Relaxed structures from a DFT study of interstitial Fe in GaN (P63mc)

They can include metastable forms and reference structures, such as a clean host or a free molecule. Learned potentials proposed many of the starting structures, and made any amorphous part.

A periodic cell (FeGa150N150, charge +3, net moment 5 μB), relaxed in HSEsol:
301
Lattice="15.8109 0 0 -7.9054 13.6926 0 0 0 15.4283" pbc="T T T"
Ga -0.002 1.826 0.002
Ga 3.161 1.816 0.003
Ga 6.322 1.816 0.003
Ga 9.486 1.826 0.002
Ga 12.647 1.833 0.003
Ga 1.558 4.533 0.015
Ga 4.742 4.518 0.011
Ga 7.926 4.533 0.015
Ga -1.589 4.561 0.003
Ga 11.072 4.561 0.003
Ga -3.164 7.302 0.002
Ga -0.04 7.3 0.015
Ga 9.524 7.3 0.015
Ga -4.736 10.047 0.003
Ga -1.591 10.047 0.003
Ga 1.54 10.065 0.011
Ga 7.944 10.065 0.011
Ga -6.317 12.785 0.003
Ga -0.01 12.785 0.003
Ga 3.144 12.815 0.015
Ga 6.339 12.815 0.015
Ga 3.021 7.222 0.134
Ga 6.462 7.222 0.134
Ga 4.742 10.202 0.134
N -0.001 1.826 1.936
N 3.162 1.83 1.935
N 6.322 1.83 1.935
N 9.485 1.826 1.936
N 12.647 1.825 1.938
N -1.582 4.565 1.938
N 1.579 4.565 1.945
N 4.742 4.578 1.931
N 7.904 4.565 1.945
N 11.066 4.565 1.938
N -3.164 7.303 1.936
N -0.001 7.302 1.945
N 9.484 7.302 1.945
N -4.748 10.04 1.935
N -1.579 10.04 1.935
N 1.592 10.035 1.931
N 7.892 10.035 1.931
N -6.329 12.777 1.935
N -3.164 12.78 1.932
N 0.002 12.777 1.935
N 3.162 12.78 1.945
N 6.322 12.78 1.945
N 3.154 7.299 1.998
N 6.33 7.299 1.998
N 4.742 10.05 1.998
Ga 1.579 0.914 2.572
Ga 4.742 0.91 2.571
Ga 7.905 0.914 2.572
Ga 11.066 0.922 2.579
Ga 14.229 0.922 2.579
Ga -0.009 3.646 2.579
Ga 3.156 3.647 2.581
Ga 6.328 3.647 2.581
Ga 9.493 3.646 2.579
Ga 12.647 3.652 2.575
Ga -1.591 6.386 2.579
Ga 1.547 6.371 2.619
Ga 4.742 6.375 2.622
Ga 7.937 6.371 2.619
Ga 11.075 6.386 2.579
Ga -3.164 9.127 2.572
Ga -0.008 9.127 2.581
Ga 3.148 9.136 2.622
Ga 6.336 9.136 2.622
Ga 9.492 9.127 2.581
Ga -4.742 11.868 2.571
Ga -1.585 11.868 2.571
Ga 1.578 11.874 2.581
Ga 4.742 11.905 2.619
Ga 7.906 11.874 2.581
N 1.579 0.914 4.506
N 4.742 0.913 4.504
N 7.905 0.914 4.506
N 11.067 0.913 4.512
N 14.228 0.913 4.512
N -0.002 3.652 4.512
N 3.163 3.654 4.513
N 6.321 3.654 4.513
N 9.486 3.652 4.512
N 12.647 3.652 4.51
N -1.583 6.39 4.512
N 1.578 6.389 4.537
N 4.742 6.39 4.54
N 7.906 6.389 4.537
N 11.066 6.39 4.512
N -3.164 9.127 4.506
N 0.002 9.129 4.513
N 3.161 9.128 4.54
N 6.323 9.128 4.54
N 9.482 9.129 4.513
N -4.744 11.867 4.504
N -1.583 11.867 4.504
N 1.581 11.864 4.513
N 4.742 11.869 4.537
N 7.903 11.864 4.513
Ga -0.001 1.826 5.144
Ga 3.161 1.821 5.138
Ga 6.322 1.821 5.138
Ga 9.485 1.826 5.144
Ga 12.647 1.828 5.146
Ga -1.585 4.563 5.146
Ga 11.068 4.563 5.146
Ga -3.164 7.303 5.144
Ga -4.74 10.045 5.138
Ga -1.587 10.045 5.138
Ga -6.321 12.782 5.138
Ga -3.164 12.78 5.138
Ga -0.006 12.782 5.138
Ga 1.575 4.556 5.153
Ga 4.742 4.555 5.159
Ga 7.908 4.556 5.153
Ga -0.011 7.304 5.153
Ga 3.156 7.3 5.17
Ga 6.328 7.3 5.17
Ga 9.495 7.304 5.153
Ga 1.571 10.046 5.159
Ga 4.742 10.047 5.17
Ga 7.912 10.046 5.159
Ga 3.155 12.788 5.153
Ga 6.328 12.788 5.153
N -0.002 1.826 7.081
N 3.161 1.822 7.075
N 6.323 1.822 7.075
N 9.485 1.826 7.081
N 12.647 1.826 7.083
N -1.583 4.564 7.083
N 1.577 4.564 7.088
N 4.742 4.561 7.097
N 7.907 4.564 7.088
N 11.067 4.564 7.083
N -3.164 7.303 7.081
N -0.003 7.301 7.088
N 3.161 7.303 7.111
N 6.323 7.303 7.111
N 9.487 7.301 7.088
N -4.742 10.043 7.075
N -1.586 10.043 7.075
N 1.576 10.043 7.097
N 4.742 10.041 7.111
N 7.907 10.043 7.097
N -6.322 12.782 7.075
N -3.164 12.78 7.076
N -0.005 12.782 7.075
N 3.162 12.783 7.088
N 6.322 12.783 7.089
Ga 1.579 0.913 7.706
Ga 4.742 0.91 7.705
Ga 7.904 0.913 7.706
Ga 11.067 0.919 7.713
Ga 14.228 0.919 7.713
Ga -0.007 3.649 7.713
Ga 3.152 3.64 7.703
Ga 6.332 3.64 7.703
Ga 9.491 3.649 7.713
Ga 12.647 3.652 7.712
Ga -1.588 6.387 7.713
Ga 1.57 6.384 7.715
Ga 4.742 6.381 7.717
Ga 7.914 6.384 7.715
Ga 11.072 6.387 7.713
Ga -3.164 9.128 7.706
Ga -0.016 9.126 7.703
Ga 3.153 9.133 7.717
Ga 6.331 9.133 7.717
Ga 9.5 9.126 7.703
Ga -4.742 11.868 7.705
Ga -1.585 11.868 7.705
Ga 1.574 11.881 7.703
Ga 4.742 11.879 7.715
Ga 7.91 11.881 7.703
N 1.577 0.914 9.646
N 4.742 0.912 9.647
N 7.907 0.914 9.646
N 3.147 3.639 9.643
N 6.337 3.639 9.643
N -3.164 9.126 9.646
N -0.019 9.123 9.643
N 9.503 9.123 9.643
N -4.744 11.867 9.647
N -1.583 11.867 9.647
N 1.576 11.885 9.643
N 7.908 11.885 9.643
N 11.067 0.915 9.655
N 14.227 0.915 9.655
N -0.004 3.652 9.655
N 9.487 3.652 9.655
N 12.647 3.652 9.652
N -1.583 6.388 9.655
N 1.578 6.389 9.667
N 4.742 6.376 9.684
N 7.906 6.389 9.667
N 11.067 6.388 9.655
N 3.149 9.135 9.684
N 6.335 9.135 9.684
N 4.742 11.869 9.667
Ga 4.742 4.509 10.222
Ga 3.151 7.297 10.247
Ga 6.332 7.297 10.247
Ga 1.531 10.069 10.222
Ga 4.742 10.052 10.247
Ga 7.952 10.069 10.222
Ga -0.001 1.826 10.279
Ga 3.158 1.812 10.274
Ga 6.326 1.812 10.274
Ga 9.485 1.826 10.279
Ga 12.647 1.83 10.281
Ga -1.586 4.562 10.281
Ga 1.573 4.555 10.279
Ga 7.911 4.555 10.279
Ga 11.07 4.562 10.281
Ga -3.164 7.303 10.279
Ga -0.013 7.302 10.279
Ga 9.497 7.302 10.279
Ga -4.731 10.046 10.274
Ga -1.596 10.046 10.274
Ga -6.316 12.789 10.274
Ga -3.164 12.78 10.275
Ga -0.012 12.789 10.274
Ga 3.156 12.79 10.279
Ga 6.328 12.79 10.279
N 0 1.825 12.221
N 3.158 1.81 12.217
N 6.326 1.81 12.217
N 9.484 1.825 12.221
N 12.647 1.825 12.222
N 4.742 4.456 12.18
N -1.582 4.565 12.222
N 1.586 4.568 12.226
N 7.898 4.569 12.226
N 11.066 4.565 12.222
N -3.164 7.304 12.221
N 0.005 7.306 12.226
N 9.479 7.306 12.226
N -4.73 10.047 12.217
N -1.597 10.047 12.217
N 1.486 10.096 12.18
N 7.998 10.096 12.18
N -6.314 12.79 12.217
N -3.164 12.78 12.217
N -0.013 12.79 12.217
N 3.161 12.773 12.226
N 6.323 12.773 12.226
N 3.187 7.318 12.258
N 6.297 7.318 12.258
N 4.742 10.011 12.258
Ga 4.742 6.218 12.654
Ga 3.012 9.215 12.654
Ga 6.472 9.215 12.654
Ga 1.578 0.914 12.853
Ga 4.742 0.905 12.851
Ga 7.906 0.914 12.853
Ga 11.068 0.923 12.852
Ga 14.227 0.923 12.852
Ga -0.011 3.648 12.852
Ga 3.131 3.609 12.853
Ga 6.352 3.609 12.853
Ga 9.494 3.648 12.852
Ga 12.647 3.652 12.854
Ga -1.59 6.384 12.852
Ga 1.556 6.377 12.864
Ga 7.927 6.377 12.864
Ga 11.074 6.384 12.852
Ga -3.164 9.127 12.853
Ga -0.053 9.125 12.853
Ga 9.537 9.125 12.853
Ga -4.737 11.871 12.851
Ga -1.59 11.871 12.851
Ga 1.557 11.914 12.853
Ga 4.742 11.894 12.864
Ga 7.927 11.914 12.853
Fe 4.742 8.216 14.004
N 1.578 0.914 14.793
N 4.742 0.916 14.79
N 7.906 0.914 14.793
N 11.066 0.921 14.79
N 14.229 0.921 14.791
N -0.008 3.648 14.79
N 9.491 3.648 14.791
N 3.16 3.662 14.791
N 6.324 3.662 14.791
N 12.647 3.652 14.792
N -1.589 6.387 14.79
N 1.545 6.37 14.801
N 4.742 6.448 14.771
N 7.939 6.37 14.801
N 11.073 6.387 14.791
N -3.164 9.127 14.793
N 0.007 9.122 14.791
N 3.21 9.1 14.771
N 6.273 9.1 14.771
N 9.476 9.122 14.791
N -4.747 11.866 14.79
N -1.58 11.866 14.79
N 1.59 11.863 14.791
N 4.742 11.907 14.801
N 7.894 11.863 14.791
Ga -3.164 12.78 15.425

A periodic cell (FeGa150N150, charge +2, net moment 4 μB), relaxed in HSEsol:
301
Lattice="15.8109 0 0 -7.9054 13.6926 0 0 0 15.4283" pbc="T T T"
Ga -0.001 1.826 0.002
Ga 3.163 1.817 0.003
Ga 6.324 1.817 0.003
Ga 9.486 1.828 0.001
Ga 12.648 1.832 0.002
Ga 1.564 4.536 0.011
Ga 4.744 4.532 0.01
Ga 7.917 4.545 0.01
Ga -1.587 4.562 0.002
Ga 11.069 4.563 0.002
Ga -3.164 7.302 0.001
Ga -0.028 7.3 0.012
Ga 9.509 7.301 0.01
Ga -4.736 10.045 0.003
Ga -1.587 10.045 0.003
Ga 1.555 10.056 0.008
Ga 7.934 10.056 0.01
Ga -6.317 12.783 0.003
Ga -0.006 12.783 0.003
Ga 3.15 12.805 0.012
Ga 6.34 12.809 0.011
Ga 3.064 7.215 0.11
Ga 6.407 7.255 0.084
Ga 4.769 10.17 0.11
N 0 1.825 1.938
N 3.162 1.827 1.938
N 6.324 1.827 1.938
N 9.486 1.826 1.937
N 12.648 1.826 1.939
N -1.582 4.564 1.939
N 1.58 4.563 1.945
N 4.742 4.569 1.938
N 7.904 4.565 1.943
N 11.066 4.565 1.939
N -3.163 7.303 1.937
N 0 7.302 1.945
N 9.485 7.303 1.943
N -4.745 10.041 1.938
N -1.578 10.04 1.937
N 1.588 10.037 1.935
N 7.9 10.039 1.938
N -6.325 12.779 1.938
N -3.162 12.779 1.934
N 0.002 12.778 1.937
N 3.162 12.78 1.945
N 6.325 12.781 1.945
N 3.156 7.295 1.989
N 6.326 7.301 1.978
N 4.746 10.05 1.989
Ga 1.58 0.913 2.573
Ga 4.743 0.91 2.571
Ga 7.906 0.913 2.572
Ga 11.066 0.92 2.577
Ga 14.23 0.92 2.577
Ga -0.007 3.647 2.577
Ga 3.159 3.646 2.58
Ga 6.327 3.647 2.579
Ga 9.49 3.649 2.576
Ga 12.647 3.652 2.574
Ga -1.589 6.387 2.577
Ga 1.556 6.374 2.609
Ga 4.747 6.376 2.608
Ga 7.924 6.379 2.6
Ga 11.071 6.388 2.576
Ga -3.162 9.127 2.572
Ga -0.004 9.128 2.579
Ga 3.153 9.133 2.605
Ga 6.338 9.132 2.608
Ga 9.492 9.128 2.579
Ga -4.741 11.868 2.571
Ga -1.583 11.867 2.57
Ga 1.579 11.87 2.579
Ga 4.744 11.896 2.609
Ga 7.908 11.872 2.58
N 1.579 0.913 4.508
N 4.743 0.912 4.506
N 7.906 0.913 4.507
N 11.067 0.914 4.512
N 14.229 0.914 4.512
N -0.002 3.651 4.512
N 3.162 3.653 4.514
N 6.323 3.653 4.514
N 9.486 3.652 4.512
N 12.648 3.652 4.511
N -1.583 6.389 4.512
N 1.579 6.388 4.532
N 4.743 6.389 4.533
N 7.906 6.389 4.526
N 11.067 6.39 4.512
N -3.163 9.127 4.507
N 0.002 9.128 4.514
N 3.162 9.128 4.531
N 6.324 9.128 4.533
N 9.484 9.128 4.514
N -4.743 11.867 4.506
N -1.582 11.867 4.505
N 1.582 11.865 4.514
N 4.743 11.869 4.532
N 7.904 11.866 4.514
Ga 0 1.826 5.144
Ga 3.162 1.821 5.139
Ga 6.324 1.822 5.139
Ga 9.486 1.826 5.143
Ga 12.648 1.828 5.145
Ga -1.584 4.563 5.145
Ga 7.908 4.56 5.149
Ga 11.068 4.564 5.145
Ga -3.164 7.303 5.143
Ga -0.008 7.302 5.15
Ga 9.491 7.303 5.149
Ga -4.741 10.043 5.139
Ga -1.585 10.044 5.138
Ga -6.321 12.782 5.139
Ga -3.163 12.78 5.139
Ga -0.004 12.782 5.138
Ga 3.158 12.787 5.15
Ga 1.577 4.557 5.151
Ga 4.743 4.557 5.154
Ga 3.159 7.301 5.163
Ga 6.328 7.3 5.162
Ga 1.576 10.044 5.155
Ga 4.743 10.045 5.163
Ga 7.911 10.045 5.154
Ga 6.328 12.786 5.151
N -0.001 1.826 7.082
N 3.162 1.822 7.076
N 6.324 1.823 7.076
N 9.486 1.827 7.081
N 12.648 1.827 7.083
N -1.583 4.564 7.083
N 1.578 4.563 7.087
N 4.742 4.561 7.093
N 7.907 4.565 7.086
N 11.067 4.564 7.083
N -3.164 7.302 7.081
N -0.003 7.3 7.086
N 3.162 7.303 7.104
N 6.324 7.303 7.101
N 9.486 7.301 7.086
N -4.741 10.043 7.076
N -1.585 10.043 7.075
N 1.579 10.042 7.095
N 4.742 10.041 7.104
N 7.907 10.043 7.093
N -6.322 12.781 7.076
N -3.163 12.78 7.077
N -0.004 12.782 7.075
N 3.163 12.783 7.086
N 6.323 12.783 7.087
Ga 1.58 0.913 7.708
Ga 4.743 0.911 7.707
Ga 7.905 0.914 7.707
Ga 11.067 0.919 7.714
Ga 14.229 0.918 7.714
Ga -0.005 3.649 7.714
Ga 3.154 3.642 7.705
Ga 6.331 3.643 7.704
Ga 9.489 3.65 7.714
Ga 12.647 3.652 7.713
Ga -1.587 6.387 7.714
Ga 1.573 6.385 7.714
Ga 4.744 6.384 7.717
Ga 7.91 6.387 7.718
Ga 11.069 6.388 7.714
Ga -3.163 9.128 7.707
Ga -0.014 9.125 7.701
Ga 3.158 9.131 7.721
Ga 6.33 9.13 7.717
Ga 9.497 9.126 7.704
Ga -4.742 11.868 7.707
Ga -1.584 11.868 7.707
Ga 1.577 11.88 7.701
Ga 4.743 11.876 7.714
Ga 7.909 11.878 7.705
N 1.578 0.914 9.647
N 4.743 0.912 9.648
N 7.907 0.915 9.646
N 3.15 3.641 9.644
N 6.335 3.641 9.643
N -3.164 9.126 9.646
N -0.019 9.122 9.639
N 9.5 9.124 9.643
N -4.743 11.867 9.648
N -1.582 11.867 9.648
N 1.577 11.886 9.639
N 7.908 11.882 9.644
N 11.068 0.915 9.654
N 14.228 0.915 9.654
N -0.003 3.651 9.654
N 9.486 3.653 9.654
N 12.647 3.652 9.653
N -1.584 6.388 9.654
N 1.578 6.388 9.662
N 4.745 6.378 9.674
N 7.902 6.391 9.666
N 11.066 6.389 9.654
N 3.153 9.133 9.686
N 6.335 9.133 9.674
N 4.743 11.871 9.662
Ga 4.743 4.521 10.234
Ga 1.534 10.068 10.218
Ga 7.943 10.063 10.234
Ga 0 1.826 10.281
Ga 3.159 1.815 10.277
Ga 6.326 1.816 10.276
Ga 9.485 1.827 10.281
Ga 12.648 1.829 10.283
Ga -1.585 4.563 10.283
Ga 1.575 4.556 10.281
Ga 7.908 4.559 10.281
Ga 11.068 4.564 10.282
Ga -3.164 7.303 10.281
Ga -0.009 7.301 10.28
Ga 3.157 7.289 10.26
Ga 6.327 7.301 10.273
Ga 9.492 7.303 10.281
Ga -4.734 10.044 10.276
Ga -1.594 10.044 10.276
Ga 4.752 10.053 10.26
Ga -6.317 12.787 10.277
Ga -3.163 12.78 10.278
Ga -0.009 12.789 10.276
Ga 3.159 12.788 10.28
Ga 6.328 12.789 10.281
N 0.001 1.825 12.222
N 3.159 1.809 12.218
N 6.327 1.809 12.217
N 9.485 1.827 12.222
N 12.648 1.826 12.223
N 4.743 4.459 12.182
N -1.582 4.564 12.223
N 1.583 4.563 12.226
N 7.898 4.568 12.226
N 11.065 4.565 12.223
N -3.164 7.303 12.222
N 0.003 7.305 12.226
N 3.176 7.299 12.247
N 9.479 7.307 12.226
N -4.728 10.047 12.217
N -1.597 10.046 12.217
N 4.753 10.031 12.247
N 1.479 10.1 12.171
N 7.996 10.093 12.182
N -6.312 12.79 12.218
N -3.162 12.779 12.218
N -0.012 12.791 12.217
N 3.162 12.776 12.226
N 6.327 12.778 12.226
N 6.295 7.319 12.257
Ga 3.011 9.215 12.626
Ga 4.745 6.211 12.738
Ga 6.48 9.216 12.738
Ga 1.58 0.913 12.856
Ga 4.743 0.905 12.853
Ga 7.906 0.914 12.855
Ga 11.068 0.922 12.854
Ga 14.229 0.922 12.854
Ga -0.009 3.647 12.854
Ga 3.136 3.611 12.856
Ga 6.349 3.61 12.856
Ga 9.491 3.651 12.854
Ga 12.647 3.652 12.855
Ga -1.589 6.385 12.854
Ga 1.562 6.376 12.865
Ga 7.916 6.383 12.867
Ga 11.07 6.386 12.854
Ga -3.163 9.127 12.855
Ga -0.05 9.124 12.856
Ga 9.534 9.127 12.856
Ga -4.737 11.871 12.853
Ga -1.587 11.87 12.852
Ga 1.56 11.912 12.856
Ga 4.746 11.89 12.865
Ga 7.928 11.909 12.856
Fe 4.648 8.27 13.922
N 1.58 0.913 14.795
N 4.744 0.913 14.792
N 7.907 0.912 14.794
N 11.066 0.919 14.793
N 14.23 0.921 14.793
N -0.007 3.647 14.793
N 9.489 3.649 14.793
N 3.16 3.653 14.794
N 6.326 3.653 14.792
N 12.647 3.652 14.794
N -1.587 6.388 14.793
N 1.551 6.37 14.803
N 4.747 6.395 14.781
N 7.927 6.377 14.802
N 11.07 6.388 14.793
N -3.161 9.127 14.794
N 0.004 9.124 14.792
N 3.175 9.121 14.795
N 6.321 9.122 14.781
N 9.486 9.126 14.792
N -4.744 11.866 14.792
N -1.579 11.865 14.792
N 1.587 11.865 14.792
N 4.745 11.903 14.803
N 7.903 11.868 14.794
Ga -3.162 12.779 15.426

A periodic cell (FeGa150N150, charge +1, net moment 3 μB), relaxed in HSEsol:
301
Lattice="15.8109 0 0 -7.9054 13.6926 0 0 0 15.4283" pbc="T T T"
Ga -0.002 1.825 0.001
Ga 3.161 1.828 0.001
Ga 6.324 1.826 0.001
Ga 9.485 1.822 0.003
Ga 12.648 1.822 0.003
Ga 11.066 4.548 0.021
Ga -1.58 4.56 0.007
Ga 1.581 4.564 0.001
Ga 4.74 4.564 0.001
Ga 7.901 4.56 0.007
Ga -3.155 7.298 0.017
Ga 0.004 7.303 0.007
Ga 3.161 7.304 0.001
Ga 6.318 7.303 0.007
Ga 9.477 7.298 0.017
Ga -1.568 10.05 0.021
Ga 1.583 10.043 0.003
Ga 4.738 10.043 0.003
Ga 7.89 10.05 0.021
Ga -4.745 10.051 0.017
Ga -6.328 12.784 0.007
Ga -3.161 12.784 0.007
Ga 0.002 12.782 0.003
Ga 3.161 12.78 0.001
Ga 6.32 12.782 0.003
N -0.002 1.825 1.938
N 3.161 1.826 1.937
N 6.324 1.825 1.938
N 9.486 1.825 1.94
N 12.647 1.825 1.94
N -1.583 4.564 1.944
N 1.58 4.564 1.937
N 4.741 4.564 1.937
N 7.904 4.564 1.944
N -0.001 7.303 1.944
N 3.161 7.304 1.938
N 6.323 7.303 1.944
N 1.581 10.042 1.94
N 4.741 10.042 1.94
N -6.326 12.78 1.944
N -3.163 12.78 1.944
N 0 12.78 1.94
N 3.161 12.78 1.939
N 6.322 12.78 1.94
N 11.066 4.562 1.952
N -3.163 7.303 1.951
N 9.484 7.303 1.951
N -4.745 10.042 1.951
N -1.58 10.043 1.952
N 7.902 10.043 1.952
Ga 1.58 0.916 2.569
Ga 4.742 0.916 2.569
Ga 7.904 0.913 2.572
Ga 11.066 0.912 2.572
Ga 14.228 0.913 2.572
Ga 9.483 3.647 2.575
Ga 12.649 3.647 2.575
Ga 0.001 3.65 2.569
Ga 3.161 3.652 2.57
Ga 6.32 3.65 2.569
Ga -1.579 6.388 2.577
Ga 1.582 6.389 2.569
Ga 4.739 6.389 2.569
Ga 7.901 6.388 2.577
Ga 11.066 6.388 2.58
Ga -3.162 9.13 2.58
Ga 0.003 9.129 2.575
Ga 3.161 9.129 2.572
Ga 6.318 9.129 2.575
Ga 9.484 9.13 2.58
Ga -4.745 11.871 2.577
Ga -1.58 11.871 2.575
Ga 1.581 11.868 2.572
Ga 4.741 11.868 2.572
Ga 7.901 11.871 2.575
N 1.58 0.916 4.507
N 4.742 0.916 4.507
N 7.905 0.913 4.51
N 11.066 0.912 4.511
N 14.228 0.913 4.51
N 9.486 3.649 4.512
N 12.647 3.649 4.512
N 0.001 3.65 4.507
N 3.161 3.652 4.508
N 6.32 3.65 4.507
N -1.581 6.389 4.517
N 1.582 6.389 4.507
N 4.739 6.389 4.507
N 7.902 6.389 4.517
N 11.066 6.39 4.521
N -3.163 9.129 4.521
N 0.001 9.131 4.512
N 3.161 9.129 4.51
N 6.321 9.131 4.512
N 9.485 9.129 4.521
N -4.745 11.869 4.517
N -1.58 11.868 4.512
N 1.58 11.868 4.511
N 4.741 11.868 4.511
N 7.901 11.868 4.512
Ga -0.002 1.825 5.138
Ga 3.161 1.827 5.138
Ga 6.324 1.826 5.138
Ga 9.486 1.823 5.142
Ga 12.647 1.823 5.142
Ga -1.58 4.557 5.133
Ga 1.581 4.564 5.138
Ga 4.741 4.564 5.138
Ga 7.902 4.557 5.133
Ga 11.066 4.559 5.141
Ga -3.161 7.301 5.143
Ga 0.006 7.305 5.133
Ga 3.161 7.304 5.138
Ga 6.315 7.305 5.133
Ga 9.483 7.301 5.143
Ga -4.745 10.044 5.143
Ga -1.578 10.044 5.141
Ga 1.582 10.043 5.142
Ga 4.739 10.043 5.142
Ga 7.9 10.044 5.141
Ga -6.331 12.786 5.133
Ga -3.158 12.786 5.133
Ga 0.002 12.781 5.142
Ga 3.161 12.78 5.142
Ga 6.32 12.781 5.142
N -0.003 1.825 7.077
N 3.161 1.827 7.078
N 6.325 1.825 7.077
N 9.486 1.824 7.082
N 12.647 1.824 7.082
N -1.58 4.552 7.072
N 1.58 4.564 7.078
N 4.741 4.564 7.078
N 7.901 4.552 7.072
N 11.066 4.56 7.083
N -3.156 7.299 7.094
N 0.011 7.307 7.072
N 3.161 7.305 7.077
N 6.311 7.307 7.072
N 9.478 7.299 7.094
N -4.745 10.05 7.094
N -1.579 10.044 7.083
N 1.581 10.043 7.082
N 4.741 10.043 7.082
N 7.9 10.044 7.083
N -6.335 12.789 7.072
N -3.154 12.789 7.072
N 0.001 12.78 7.082
N 3.161 12.78 7.081
N 6.321 12.78 7.082
Ga 1.578 0.92 7.707
Ga 4.744 0.92 7.707
Ga 7.904 0.913 7.711
Ga 11.066 0.911 7.712
Ga 14.228 0.913 7.711
Ga 0.004 3.646 7.707
Ga 6.318 3.646 7.707
Ga 9.483 3.647 7.71
Ga 12.649 3.647 7.71
Ga 3.161 3.652 7.709
Ga -1.555 6.374 7.67
Ga 1.587 6.388 7.707
Ga 4.735 6.388 7.707
Ga 7.876 6.374 7.67
Ga 11.066 6.382 7.7
Ga -3.156 9.133 7.7
Ga 0.004 9.129 7.71
Ga 3.161 9.129 7.711
Ga 6.318 9.129 7.71
Ga 9.478 9.133 7.7
Ga -4.745 11.899 7.67
Ga -1.579 11.871 7.71
Ga 1.581 11.868 7.712
Ga 4.74 11.868 7.712
Ga 7.901 11.871 7.71
N 1.577 0.928 9.647
N 4.745 0.928 9.647
N 0.01 3.642 9.647
N 6.312 3.642 9.647
N 3.161 3.652 9.649
N -1.501 6.343 9.615
N 7.823 6.343 9.615
N 1.594 6.385 9.647
N 4.728 6.385 9.647
N -4.745 11.961 9.615
N 7.904 0.913 9.651
N 11.066 0.912 9.652
N 14.229 0.913 9.651
N 9.482 3.65 9.653
N 12.651 3.65 9.653
N 11.066 6.381 9.657
N -3.156 9.133 9.657
N 0.002 9.126 9.653
N 3.161 9.128 9.651
N 6.32 9.126 9.653
N 9.477 9.133 9.657
N -1.583 11.871 9.653
N 1.58 11.867 9.652
N 4.741 11.867 9.652
N 7.905 11.871 9.653
Ga -3.027 7.224 10.182
Ga 9.348 7.224 10.182
Ga -4.745 10.199 10.182
Ga -0.002 1.825 10.285
Ga 3.161 1.832 10.283
Ga 6.324 1.825 10.285
Ga 9.486 1.82 10.284
Ga 12.647 1.82 10.284
Ga -1.564 4.529 10.287
Ga 7.886 4.529 10.287
Ga 11.066 4.547 10.289
Ga 1.585 4.562 10.283
Ga 4.737 4.562 10.283
Ga 0.039 7.305 10.287
Ga 3.161 7.304 10.285
Ga 6.283 7.305 10.287
Ga 1.585 10.045 10.284
Ga 4.737 10.045 10.284
Ga -1.567 10.05 10.289
Ga 7.889 10.05 10.289
Ga -6.348 12.814 10.287
Ga -3.142 12.814 10.287
Ga 0.004 12.783 10.284
Ga 3.161 12.78 10.285
Ga 6.317 12.783 10.284
Fe -4.745 8.216 11.283
N -0.002 1.825 12.224
N 3.161 1.827 12.223
N 6.324 1.825 12.224
N 9.485 1.821 12.223
N 12.648 1.821 12.223
N 11.066 4.537 12.228
N -1.579 4.558 12.223
N 1.58 4.564 12.223
N 4.741 4.564 12.223
N 7.9 4.558 12.223
N -3.135 7.286 12.248
N 0.006 7.303 12.223
N 3.161 7.304 12.224
N 6.316 7.303 12.223
N 9.457 7.287 12.248
N 1.584 10.043 12.223
N 4.737 10.043 12.223
N -4.745 10.074 12.248
N -1.559 10.055 12.228
N 7.88 10.055 12.228
N -6.33 12.786 12.223
N -3.16 12.786 12.223
N 0.003 12.783 12.223
N 3.161 12.78 12.223
N 6.319 12.783 12.223
Ga 1.579 0.921 12.86
Ga 4.743 0.921 12.86
Ga 7.904 0.913 12.858
Ga 11.066 0.91 12.858
Ga 14.228 0.913 12.858
Ga 0.005 3.647 12.86
Ga 6.317 3.647 12.86
Ga 9.476 3.636 12.863
Ga 12.657 3.636 12.863
Ga 3.161 3.652 12.856
Ga 11.066 6.309 12.92
Ga -1.555 6.374 12.87
Ga 1.587 6.387 12.86
Ga 4.735 6.387 12.86
Ga 7.877 6.374 12.87
Ga 0.017 9.128 12.863
Ga 3.161 9.129 12.858
Ga 6.305 9.128 12.863
Ga -3.093 9.169 12.92
Ga 9.415 9.169 12.92
Ga -4.745 11.898 12.87
Ga -1.574 11.883 12.863
Ga 1.582 11.869 12.858
Ga 4.739 11.869 12.858
Ga 7.895 11.883 12.863
N 1.58 0.914 14.797
N 4.742 0.914 14.797
N 7.904 0.913 14.796
N 11.066 0.913 14.796
N 14.229 0.913 14.796
N -0.001 3.651 14.797
N 3.161 3.652 14.794
N 6.322 3.651 14.797
N 9.484 3.651 14.8
N 12.648 3.651 14.8
N -1.578 6.388 14.803
N 1.58 6.39 14.797
N 4.741 6.39 14.797
N 7.9 6.388 14.803
N 11.066 6.383 14.828
N -3.157 9.132 14.828
N 0 9.128 14.8
N 3.161 9.128 14.796
N 6.322 9.128 14.8
N 9.479 9.132 14.828
N -4.745 11.872 14.803
N -1.582 11.868 14.8
N 1.58 11.867 14.796
N 4.742 11.867 14.796
N 7.904 11.868 14.8
